Relaxed structures from a DFT study of SiH2Cl2 adsorbed on Ni/Si-terminated NiSi(111) precovered with 0.6 iPr-dad per nm²

They can include metastable forms and reference structures, such as a clean host or a free molecule. Learned potentials proposed many of the starting structures, and made any amorphous part.

A slab (C8Cl2H18N2Ni56Si65), relaxed in rev-vdW-DF2 with the first 68 atoms held:
151
Lattice="12.7812 0 0 -2.3901 12.0786 0 0 0 27.5" pbc="T T F"
Si 12.391 1.375 6
Si 5.402 4.395 6
Si 11.195 7.415 6
Si 4.207 10.434 6
Ni 7.761 0.351 6.214
Ni 0.773 3.371 6.214
Ni 6.566 6.391 6.214
Ni -0.422 9.41 6.214
Si 2.795 2.331 6.349
Si 8.588 5.351 6.349
Si 1.6 8.37 6.349
Si 7.393 11.39 6.349
Si 8.068 2.721 6.425
Si 1.08 5.741 6.425
Si 6.873 8.76 6.425
Si -0.115 11.78 6.425
Ni 10.09 1.681 6.56
Ni 3.102 4.701 6.56
Ni 8.895 7.721 6.56
Ni 1.907 10.74 6.56
Si 5.46 0.657 6.774
Si 11.253 3.677 6.774
Si 4.265 6.697 6.774
Si 10.058 9.716 6.774
Ni 4.741 2.824 7.511
Ni 10.534 5.844 7.511
Ni 3.546 8.863 7.511
Ni 9.339 11.883 7.511
Ni 1.213 1.257 7.78
Ni 7.007 4.277 7.78
Ni 0.018 7.296 7.78
Ni 5.811 10.316 7.78
Si 7.483 0.404 8.517
Si 0.494 3.424 8.517
Si 6.288 6.443 8.517
Si -0.701 9.463 8.517
Ni 8.646 2.4 8.731
Ni 1.658 5.42 8.731
Ni 7.451 8.439 8.731
Ni 0.463 11.459 8.731
Si 10.668 1.36 8.866
Si 3.16 1.75 8.942
Si 3.68 4.379 8.866
Si 8.953 4.77 8.942
Si 9.473 7.399 8.866
Si 1.965 7.789 8.942
Si 2.485 10.419 8.866
Si 7.758 10.809 8.942
Ni 5.182 0.71 9.077
Ni 10.975 3.73 9.077
Ni 3.987 6.749 9.077
Ni 9.78 9.769 9.077
Si 6.345 2.706 9.291
Si -0.643 5.725 9.291
Si 5.15 8.745 9.291
Si -1.838 11.765 9.291
Ni -0.167 1.853 10.028
Ni 5.627 4.873 10.028
Ni -1.362 7.892 10.028
Ni 4.432 10.912 10.028
Ni 9.087 0.286 10.296
Ni 2.099 3.305 10.296
Ni 7.892 6.325 10.296
Ni 0.903 9.345 10.296
Si 8.368 2.453 11.033
Si 1.38 5.472 11.033
Si 7.173 8.492 11.033
Si 0.185 11.512 11.033
Ni 3.726 1.42 11.231
Ni 9.523 4.44 11.235
Ni 8.338 10.478 11.215
Ni 2.537 7.489 11.258
Si 5.748 0.372 11.408
Si 11.53 3.368 11.416
Si 4.546 6.408 11.41
Si 9.826 6.807 11.442
Si 10.342 9.433 11.41
Si 11.029 0.747 11.488
Si 4.029 3.792 11.489
Si 2.849 9.85 11.454
Ni 6.052 2.741 11.57
Ni -0.929 5.746 11.576
Ni 4.864 8.789 11.581
Ni -2.111 11.789 11.576
Si 0.257 7.74 11.735
Si 1.441 1.735 11.779
Si 7.231 4.742 11.794
Si 6.058 10.782 11.789
Ni 7.693 0.886 12.542
Ni 0.689 3.91 12.536
Ni 6.485 6.922 12.533
Ni -0.562 9.962 12.679
Ni 9.937 2.288 12.849
Ni 8.746 8.326 12.845
Ni 1.75 11.394 12.845
Ni 2.959 5.363 12.851
Si 3.394 1.379 13.626
Si 9.179 4.329 13.635
Si 8.045 10.402 13.612
Ni 11.562 0.424 13.723
Ni 4.518 3.481 13.72
Ni 10.292 6.426 13.657
Si 2.258 7.41 13.673
Ni 3.314 9.507 13.675
Si 6.451 2.342 13.938
Ni -0.095 7.512 13.898
Si 5.265 8.39 13.948
Ni 1.065 1.72 13.973
Si 11.862 2.817 14.018
Ni 6.838 4.618 13.99
Si -0.609 5.271 13.981
Si 4.914 5.864 14.025
Si 10.719 8.687 13.979
Ni 5.655 10.663 13.971
Si -1.535 11.575 14.026
Si 3.718 11.894 13.967
Si 9.316 0.473 14.248
Si 2.311 3.6 14.232
Si 8.086 6.524 14.224
Si 1.092 9.554 14.205
N 10.755 9.33 15.606
C -1.494 10.652 15.854
N 0.913 10.143 15.972
H 2.982 10.062 16.042
H 9.748 7.676 16.294
H 8.168 9.617 16.449
C -0.16 10.741 16.433
H -2.192 11.256 16.458
H 1.267 1.527 16.619
C 10.098 8.632 16.729
H 4.658 0.275 16.85
C 2.171 10.176 16.784
H 11.606 1.582 17.102
H 2.057 8.027 17.12
C 8.871 9.378 17.261
H -0.031 11.401 17.3
H -0.835 7.728 17.433
C 2.393 11.49 17.523
Si 0.192 1.926 17.562
C 2.197 8.953 17.698
C 11.095 8.295 17.837
H 9.147 10.314 17.773
Cl 0.31 3.954 17.888
H 3.427 11.505 17.898
H 8.345 8.748 17.994
H 3.168 8.895 18.21
H -1.305 9.21 18.321
H 1.728 11.612 18.392
H 1.402 9.012 18.458
H 10.608 7.689 18.616
Cl 0.533 0.906 19.341

A slab (C8Cl2H18N2Ni56Si65), relaxed in rev-vdW-DF2 with the first 68 atoms held:
151
Lattice="12.7812 0 0 -2.3901 12.0786 0 0 0 27.5" pbc="T T F"
Si 12.391 1.375 6
Si 5.402 4.395 6
Si 11.195 7.415 6
Si 4.207 10.434 6
Ni 7.761 0.351 6.214
Ni 0.773 3.371 6.214
Ni 6.566 6.391 6.214
Ni -0.422 9.41 6.214
Si 2.795 2.331 6.349
Si 8.588 5.351 6.349
Si 1.6 8.37 6.349
Si 7.393 11.39 6.349
Si 8.068 2.721 6.425
Si 1.08 5.741 6.425
Si 6.873 8.76 6.425
Si -0.115 11.78 6.425
Ni 10.09 1.681 6.56
Ni 3.102 4.701 6.56
Ni 8.895 7.721 6.56
Ni 1.907 10.74 6.56
Si 5.46 0.657 6.774
Si 11.253 3.677 6.774
Si 4.265 6.697 6.774
Si 10.058 9.716 6.774
Ni 4.741 2.824 7.511
Ni 10.534 5.844 7.511
Ni 3.546 8.863 7.511
Ni 9.339 11.883 7.511
Ni 1.213 1.257 7.78
Ni 7.007 4.277 7.78
Ni 0.018 7.296 7.78
Ni 5.811 10.316 7.78
Si 7.483 0.404 8.517
Si 0.494 3.424 8.517
Si 6.288 6.443 8.517
Si -0.701 9.463 8.517
Ni 8.646 2.4 8.731
Ni 1.658 5.42 8.731
Ni 7.451 8.439 8.731
Ni 0.463 11.459 8.731
Si 10.668 1.36 8.866
Si 3.16 1.75 8.942
Si 3.68 4.379 8.866
Si 8.953 4.77 8.942
Si 9.473 7.399 8.866
Si 1.965 7.789 8.942
Si 2.485 10.419 8.866
Si 7.758 10.809 8.942
Ni 5.182 0.71 9.077
Ni 10.975 3.73 9.077
Ni 3.987 6.749 9.077
Ni 9.78 9.769 9.077
Si 6.345 2.706 9.291
Si -0.643 5.725 9.291
Si 5.15 8.745 9.291
Si -1.838 11.765 9.291
Ni -0.167 1.853 10.028
Ni 5.627 4.873 10.028
Ni -1.362 7.892 10.028
Ni 4.432 10.912 10.028
Ni 9.087 0.286 10.296
Ni 2.099 3.305 10.296
Ni 7.892 6.325 10.296
Ni 0.903 9.345 10.296
Si 8.368 2.453 11.033
Si 1.38 5.472 11.033
Si 7.173 8.492 11.033
Si 0.185 11.512 11.033
Ni 3.741 1.419 11.214
Ni 9.519 4.439 11.229
Ni 2.536 7.46 11.231
Ni 8.329 10.509 11.258
Si 5.744 0.373 11.412
Si 11.54 3.391 11.409
Si 4.543 6.388 11.416
Si 10.337 9.425 11.413
Si 2.839 9.826 11.442
Si 11.032 0.791 11.454
Si 4.043 3.767 11.482
Si 9.821 6.81 11.492
Ni 6.072 2.73 11.576
Ni -0.936 5.76 11.571
Ni 4.865 8.765 11.577
Ni -2.124 11.808 11.582
Si 6.049 10.76 11.736
Si 1.46 1.722 11.787
Si 7.234 4.756 11.778
Si 0.243 7.761 11.794
Ni 0.701 3.907 12.544
Ni 6.481 6.928 12.536
Ni -0.504 9.94 12.532
Ni 7.619 0.904 12.68
Ni 9.93 2.333 12.844
Ni 2.951 5.306 12.837
Ni 1.758 11.343 12.845
Ni 8.749 8.377 12.857
Si 3.446 1.338 13.611
Si 9.182 4.398 13.626
Si 2.192 7.348 13.624
Ni 11.492 0.442 13.675
Ni 4.57 3.444 13.717
Ni 10.304 6.498 13.724
Ni 3.303 9.446 13.656
Si 8.047 10.424 13.673
Si -0.546 5.359 13.941
Ni 5.696 10.526 13.897
Si -1.728 11.403 13.949
Ni 1.051 1.596 13.966
Si 6.643 2.519 14.026
Si 11.898 2.831 13.966
Ni 6.856 4.736 13.967
Si 4.876 5.83 14.028
Ni -0.152 7.634 13.989
Si 5.179 8.284 13.983
Si 10.706 8.879 14.025
Si 3.732 11.705 13.981
Si 9.269 0.489 14.206
Si 2.326 3.481 14.227
Si 1.098 9.54 14.226
Si 8.093 6.611 14.253
N 6.162 0.27 15.608
C 6.679 1.598 15.854
H 11.158 1.015 16.032
N 9.088 1.094 15.969
H 2.088 5.526 16.105
H 2.807 10.672 16.305
H 3.536 0.455 16.387
C 8.018 1.713 16.412
H 5.98 2.214 16.444
C 3.112 11.648 16.729
C 10.349 1.14 16.774
H 10.449 3.319 16.814
H 7.847 11.075 17.14
C 4.237 0.281 17.217
H 8.156 2.421 17.238
C 10.578 2.463 17.494
Si 2.571 5.772 17.487
H 4.969 10.815 17.494
Cl 3.228 7.72 17.637
H 4.462 1.25 17.689
C 7.988 12.008 17.705
H 11.614 2.479 17.862
Cl 4.141 4.489 17.877
C 4.094 11.369 17.865
H 1.339 11.735 17.968
H 8.962 11.958 18.214
H 6.832 0.228 18.33
H 9.92 2.596 18.367
H 9.586 -0.001 18.467
H 1.536 5.55 18.526
H 3.608 10.772 18.651

A slab (C8Cl2H18N2Ni56Si65), relaxed in rev-vdW-DF2 with the first 68 atoms held:
151
Lattice="12.7812 0 0 -2.3901 12.0786 0 0 0 27.5" pbc="T T F"
Si 12.391 1.375 6
Si 5.402 4.395 6
Si 11.195 7.415 6
Si 4.207 10.434 6
Ni 7.761 0.351 6.214
Ni 0.773 3.371 6.214
Ni 6.566 6.391 6.214
Ni -0.422 9.41 6.214
Si 2.795 2.331 6.349
Si 8.588 5.351 6.349
Si 1.6 8.37 6.349
Si 7.393 11.39 6.349
Si 8.068 2.721 6.425
Si 1.08 5.741 6.425
Si 6.873 8.76 6.425
Si -0.115 11.78 6.425
Ni 10.09 1.681 6.56
Ni 3.102 4.701 6.56
Ni 8.895 7.721 6.56
Ni 1.907 10.74 6.56
Si 5.46 0.657 6.774
Si 11.253 3.677 6.774
Si 4.265 6.697 6.774
Si 10.058 9.716 6.774
Ni 4.741 2.824 7.511
Ni 10.534 5.844 7.511
Ni 3.546 8.863 7.511
Ni 9.339 11.883 7.511
Ni 1.213 1.257 7.78
Ni 7.007 4.277 7.78
Ni 0.018 7.296 7.78
Ni 5.811 10.316 7.78
Si 7.483 0.404 8.517
Si 0.494 3.424 8.517
Si 6.288 6.443 8.517
Si -0.701 9.463 8.517
Ni 8.646 2.4 8.731
Ni 1.658 5.42 8.731
Ni 7.451 8.439 8.731
Ni 0.463 11.459 8.731
Si 10.668 1.36 8.866
Si 3.16 1.75 8.942
Si 3.68 4.379 8.866
Si 8.953 4.77 8.942
Si 9.473 7.399 8.866
Si 1.965 7.789 8.942
Si 2.485 10.419 8.866
Si 7.758 10.809 8.942
Ni 5.182 0.71 9.077
Ni 10.975 3.73 9.077
Ni 3.987 6.749 9.077
Ni 9.78 9.769 9.077
Si 6.345 2.706 9.291
Si -0.643 5.725 9.291
Si 5.15 8.745 9.291
Si -1.838 11.765 9.291
Ni -0.167 1.853 10.028
Ni 5.627 4.873 10.028
Ni -1.362 7.892 10.028
Ni 4.432 10.912 10.028
Ni 9.087 0.286 10.296
Ni 2.099 3.305 10.296
Ni 7.892 6.325 10.296
Ni 0.903 9.345 10.296
Si 8.368 2.453 11.033
Si 1.38 5.472 11.033
Si 7.173 8.492 11.033
Si 0.185 11.512 11.033
Ni 3.741 1.421 11.216
Ni 9.519 4.439 11.231
Ni 2.535 7.459 11.235
Ni 8.329 10.508 11.258
Si 5.745 0.376 11.409
Si 11.54 3.39 11.41
Si 4.542 6.388 11.418
Si 10.336 9.425 11.412
Si 2.84 9.825 11.438
Si 11.032 0.791 11.454
Si 4.042 3.77 11.486
Si 9.82 6.81 11.492
Ni 6.071 2.732 11.576
Ni -0.938 5.761 11.568
Ni 4.866 8.764 11.577
Ni -2.124 11.807 11.582
Si 6.05 10.76 11.734
Si 1.459 1.721 11.786
Si 7.234 4.757 11.779
Si 0.243 7.761 11.794
Ni 0.702 3.909 12.547
Ni 6.482 6.927 12.536
Ni -0.505 9.94 12.531
Ni 7.622 0.904 12.678
Ni 9.931 2.333 12.845
Ni 1.759 11.343 12.84
Ni 2.951 5.311 12.852
Ni 8.748 8.377 12.857
Si 3.446 1.332 13.613
Si 9.182 4.398 13.628
Si 2.191 7.351 13.634
Ni 11.495 0.443 13.674
Ni 4.573 3.442 13.722
Ni 10.303 6.5 13.725
Ni 3.304 9.446 13.651
Si 8.051 10.424 13.673
Si -0.55 5.362 13.929
Ni 5.699 10.522 13.896
Si -1.724 11.407 13.949
Ni 1.052 1.601 13.968
Si 6.65 2.519 14.025
Si 11.897 2.831 13.966
Ni 6.855 4.736 13.971
Si 4.877 5.831 14.036
Ni -0.153 7.637 13.991
Si 5.178 8.282 13.982
Si 10.704 8.882 14.026
Si 3.736 11.703 13.974
Si 9.272 0.487 14.204
Si 2.334 3.479 14.213
Si 1.097 9.547 14.221
Si 8.092 6.612 14.256
N 6.164 0.264 15.603
C 6.682 1.59 15.853
H 11.162 1.02 16.032
N 9.091 1.089 15.968
H 2.804 10.664 16.286
H 3.538 0.445 16.39
C 8.019 1.706 16.411
H 5.983 2.206 16.442
C 3.115 11.635 16.718
C 10.351 1.138 16.774
H 10.45 3.317 16.825
H -0.011 7.516 16.958
H 7.86 11.07 17.128
C 4.244 0.267 17.216
H 8.158 2.415 17.236
Cl 0.989 4.808 17.26
Cl 2.863 7.601 17.348
C 10.574 2.457 17.502
H 4.972 10.789 17.466
H 4.473 1.234 17.69
C 7.995 12.001 17.699
Si 1.009 6.808 17.768
C 4.098 11.338 17.849
H 11.607 2.475 17.877
H 1.348 11.721 17.968
H 8.968 11.954 18.209
H 6.838 0.189 18.328
H 9.909 2.584 18.371
H 7.201 12.062 18.459
H 3.612 10.726 18.624
H 0.795 6.902 19.233

A slab (C8Cl2H18N2Ni56Si65), relaxed in rev-vdW-DF2 with the first 68 atoms held:
151
Lattice="12.7812 0 0 -2.3901 12.0786 0 0 0 27.5" pbc="T T F"
Si 12.391 1.375 6
Si 5.402 4.395 6
Si 11.195 7.415 6
Si 4.207 10.434 6
Ni 7.761 0.351 6.214
Ni 0.773 3.371 6.214
Ni 6.566 6.391 6.214
Ni -0.422 9.41 6.214
Si 2.795 2.331 6.349
Si 8.588 5.351 6.349
Si 1.6 8.37 6.349
Si 7.393 11.39 6.349
Si 8.068 2.721 6.425
Si 1.08 5.741 6.425
Si 6.873 8.76 6.425
Si -0.115 11.78 6.425
Ni 10.09 1.681 6.56
Ni 3.102 4.701 6.56
Ni 8.895 7.721 6.56
Ni 1.907 10.74 6.56
Si 5.46 0.657 6.774
Si 11.253 3.677 6.774
Si 4.265 6.697 6.774
Si 10.058 9.716 6.774
Ni 4.741 2.824 7.511
Ni 10.534 5.844 7.511
Ni 3.546 8.863 7.511
Ni 9.339 11.883 7.511
Ni 1.213 1.257 7.78
Ni 7.007 4.277 7.78
Ni 0.018 7.296 7.78
Ni 5.811 10.316 7.78
Si 7.483 0.404 8.517
Si 0.494 3.424 8.517
Si 6.288 6.443 8.517
Si -0.701 9.463 8.517
Ni 8.646 2.4 8.731
Ni 1.658 5.42 8.731
Ni 7.451 8.439 8.731
Ni 0.463 11.459 8.731
Si 10.668 1.36 8.866
Si 3.16 1.75 8.942
Si 3.68 4.379 8.866
Si 8.953 4.77 8.942
Si 9.473 7.399 8.866
Si 1.965 7.789 8.942
Si 2.485 10.419 8.866
Si 7.758 10.809 8.942
Ni 5.182 0.71 9.077
Ni 10.975 3.73 9.077
Ni 3.987 6.749 9.077
Ni 9.78 9.769 9.077
Si 6.345 2.706 9.291
Si -0.643 5.725 9.291
Si 5.15 8.745 9.291
Si -1.838 11.765 9.291
Ni -0.167 1.853 10.028
Ni 5.627 4.873 10.028
Ni -1.362 7.892 10.028
Ni 4.432 10.912 10.028
Ni 9.087 0.286 10.296
Ni 2.099 3.305 10.296
Ni 7.892 6.325 10.296
Ni 0.903 9.345 10.296
Si 8.368 2.453 11.033
Si 1.38 5.472 11.033
Si 7.173 8.492 11.033
Si 0.185 11.512 11.033
Ni 3.731 1.421 11.235
Ni 2.545 7.458 11.217
Ni 8.324 10.478 11.23
Ni 9.525 4.469 11.256
Si 5.738 0.349 11.417
Si 11.534 3.386 11.411
Si 4.034 3.789 11.445
Si 4.548 6.411 11.414
Si 10.346 9.431 11.409
Si 11.017 0.771 11.488
Si 9.836 6.831 11.451
Si 2.846 9.806 11.489
Ni 6.059 2.727 11.58
Ni -0.931 5.769 11.577
Ni 4.876 8.769 11.577
Ni -2.13 11.8 11.572
Si 7.246 4.72 11.733
Si 1.44 1.72 11.789
Si 0.264 7.763 11.79
Si 6.038 10.797 11.777
Ni 7.677 0.89 12.535
Ni 0.689 3.909 12.539
Ni -0.492 9.945 12.544
Ni 6.427 6.941 12.675
Ni 8.735 8.372 12.846
Ni 1.756 11.348 12.849
Ni 9.942 2.336 12.852
Ni 2.955 5.311 12.851
Si 3.39 1.304 13.638
Si 2.249 7.385 13.616
Si 7.985 10.436 13.626
Ni 11.501 0.454 13.716
Ni 4.504 3.412 13.663
Si 9.243 4.382 13.67
Ni 10.299 6.484 13.671
Ni 3.381 9.487 13.723
Ni 6.888 4.489 13.895
Si -0.53 5.378 13.937
Si -1.737 11.398 13.941
Ni 1.04 1.594 13.985
Si 6.38 2.247 13.983
Si 11.894 2.833 14.007
Si 4.93 5.676 13.995
Ni -0.142 7.648 13.973
Si 5.474 8.573 14.014
Si 10.701 8.872 13.97
Ni 5.662 10.788 13.967
Si 3.682 11.873 14.032
Si 2.303 3.488 14.189
Si 8.078 6.521 14.198
Si 1.135 9.534 14.242
Si 9.293 0.577 14.254
N 4.948 6.361 15.607
C 5.515 7.673 15.837
H 9.976 6.959 16.043
N 7.909 7.106 15.965
H 3.832 4.78 16.311
H 0.897 4.599 16.409
C 6.854 7.742 16.411
H 4.838 8.311 16.427
H 2.396 6.821 16.534
C 4.266 5.704 16.741
C 9.165 7.093 16.782
H 9.341 9.266 16.87
H -0.456 2.64 17.144
H 8.981 4.946 17.098
C 3.121 6.542 17.314
H 7.003 8.422 17.259
H 6.06 4.66 17.391
Si 0.591 3.628 17.492
C 9.43 8.391 17.533
C 9.143 5.863 17.686
C 5.262 5.284 17.821
H 3.487 7.464 17.793
H 10.461 8.363 17.914
Cl 2.315 2.632 18.028
H 2.594 5.969 18.091
H 10.106 5.771 18.208
H 5.723 6.166 18.297
H 8.341 5.939 18.436
H 8.765 8.528 18.4
H 4.75 4.71 18.608
Cl -0.062 4.717 19.132

A slab (C8Cl2H18N2Ni56Si65), relaxed in rev-vdW-DF2 with the first 68 atoms held:
151
Lattice="12.7812 0 0 -2.3901 12.0786 0 0 0 27.5" pbc="T T F"
Si 12.391 1.375 6
Si 5.402 4.395 6
Si 11.195 7.415 6
Si 4.207 10.434 6
Ni 7.761 0.351 6.214
Ni 0.773 3.371 6.214
Ni 6.566 6.391 6.214
Ni -0.422 9.41 6.214
Si 2.795 2.331 6.349
Si 8.588 5.351 6.349
Si 1.6 8.37 6.349
Si 7.393 11.39 6.349
Si 8.068 2.721 6.425
Si 1.08 5.741 6.425
Si 6.873 8.76 6.425
Si -0.115 11.78 6.425
Ni 10.09 1.681 6.56
Ni 3.102 4.701 6.56
Ni 8.895 7.721 6.56
Ni 1.907 10.74 6.56
Si 5.46 0.657 6.774
Si 11.253 3.677 6.774
Si 4.265 6.697 6.774
Si 10.058 9.716 6.774
Ni 4.741 2.824 7.511
Ni 10.534 5.844 7.511
Ni 3.546 8.863 7.511
Ni 9.339 11.883 7.511
Ni 1.213 1.257 7.78
Ni 7.007 4.277 7.78
Ni 0.018 7.296 7.78
Ni 5.811 10.316 7.78
Si 7.483 0.404 8.517
Si 0.494 3.424 8.517
Si 6.288 6.443 8.517
Si -0.701 9.463 8.517
Ni 8.646 2.4 8.731
Ni 1.658 5.42 8.731
Ni 7.451 8.439 8.731
Ni 0.463 11.459 8.731
Si 10.668 1.36 8.866
Si 3.16 1.75 8.942
Si 3.68 4.379 8.866
Si 8.953 4.77 8.942
Si 9.473 7.399 8.866
Si 1.965 7.789 8.942
Si 2.485 10.419 8.866
Si 7.758 10.809 8.942
Ni 5.182 0.71 9.077
Ni 10.975 3.73 9.077
Ni 3.987 6.749 9.077
Ni 9.78 9.769 9.077
Si 6.345 2.706 9.291
Si -0.643 5.725 9.291
Si 5.15 8.745 9.291
Si -1.838 11.765 9.291
Ni -0.167 1.853 10.028
Ni 5.627 4.873 10.028
Ni -1.362 7.892 10.028
Ni 4.432 10.912 10.028
Ni 9.087 0.286 10.296
Ni 2.099 3.305 10.296
Ni 7.892 6.325 10.296
Ni 0.903 9.345 10.296
Si 8.368 2.453 11.033
Si 1.38 5.472 11.033
Si 7.173 8.492 11.033
Si 0.185 11.512 11.033
Ni 3.727 1.42 11.229
Ni 9.523 4.44 11.234
Ni 8.339 10.478 11.214
Ni 2.537 7.489 11.259
Si 5.749 0.371 11.412
Si 11.53 3.367 11.417
Si 4.545 6.406 11.412
Si 9.827 6.807 11.444
Si 10.343 9.432 11.412
Si 11.031 0.747 11.485
Si 4.026 3.791 11.491
Si 2.849 9.851 11.453
Ni 6.049 2.741 11.563
Ni -0.929 5.745 11.578
Ni 4.865 8.788 11.582
Ni -2.11 11.789 11.577
Si 0.256 7.74 11.735
Si 1.442 1.737 11.778
Si 7.231 4.742 11.793
Si 6.057 10.783 11.784
Ni 0.687 3.908 12.535
Ni 6.483 6.921 12.533
Ni 7.69 0.893 12.559
Ni -0.56 9.962 12.68
Ni 9.938 2.288 12.844
Ni 8.748 8.325 12.846
Ni 1.747 11.392 12.845
Ni 2.956 5.358 12.856
Si 3.392 1.381 13.627
Si 9.18 4.329 13.631
Si 8.047 10.397 13.611
Ni 11.57 0.424 13.715
Ni 4.508 3.485 13.725
Ni 10.292 6.428 13.66
Si 2.254 7.403 13.674
Ni 3.312 9.5 13.672
Si 6.431 2.348 13.921
Ni -0.097 7.507 13.897
Si 5.263 8.385 13.949
Ni 1.065 1.719 13.968
Si 11.865 2.81 14.032
Ni 6.834 4.622 13.986
Si -0.613 5.265 13.982
Si 4.91 5.864 14.028
Si 10.722 8.689 13.984
Ni 5.651 10.657 13.962
Si -1.525 11.581 14.027
Si 3.712 11.884 13.962
Si 9.332 0.459 14.227
Si 8.086 6.523 14.225
Si 1.091 9.546 14.206
Si 2.298 3.595 14.254
N 10.758 9.34 15.609
C -1.491 10.663 15.854
H 2.986 10.045 16.033
N 0.917 10.148 15.97
H 7.668 1.88 16.123
H 9.753 7.685 16.303
H 8.128 9.579 16.379
C -0.152 10.766 16.416
H -2.184 11.283 16.446
H 10.021 2.709 16.459
C 10.077 8.655 16.727
H 4.696 0.291 16.78
C 2.18 10.192 16.775
Si 8.748 2.263 17.076
H 2.046 8.054 17.172
C 8.827 9.394 17.21
H -0.011 11.465 17.249
H -0.863 7.791 17.497
C 2.427 11.523 17.474
C 2.194 8.995 17.724
H 9.068 10.361 17.678
H 3.464 11.534 17.84
C 11.049 8.354 17.867
H 8.304 8.784 17.963
Cl 8.026 3.823 18.224
H 3.165 8.944 18.237
Cl 9.129 0.646 18.309
H -1.374 9.283 18.342
H 1.772 11.677 18.346
H 1.401 9.084 18.482
H 10.549 7.758 18.644
